Relaxed crystal structures

Bi4Ge3O12 (I-43d), relaxed in PBEsol:
{"group": "I-43d", "cell": {"a": 10.501}, "sites": [["Bi", "16c", 0.0852, 0.0852, 0.0852], ["Ge", "12a", 0.375, 0, 0.25], ["O", "48e", 0.0725, 0.1246, 0.2899]]}
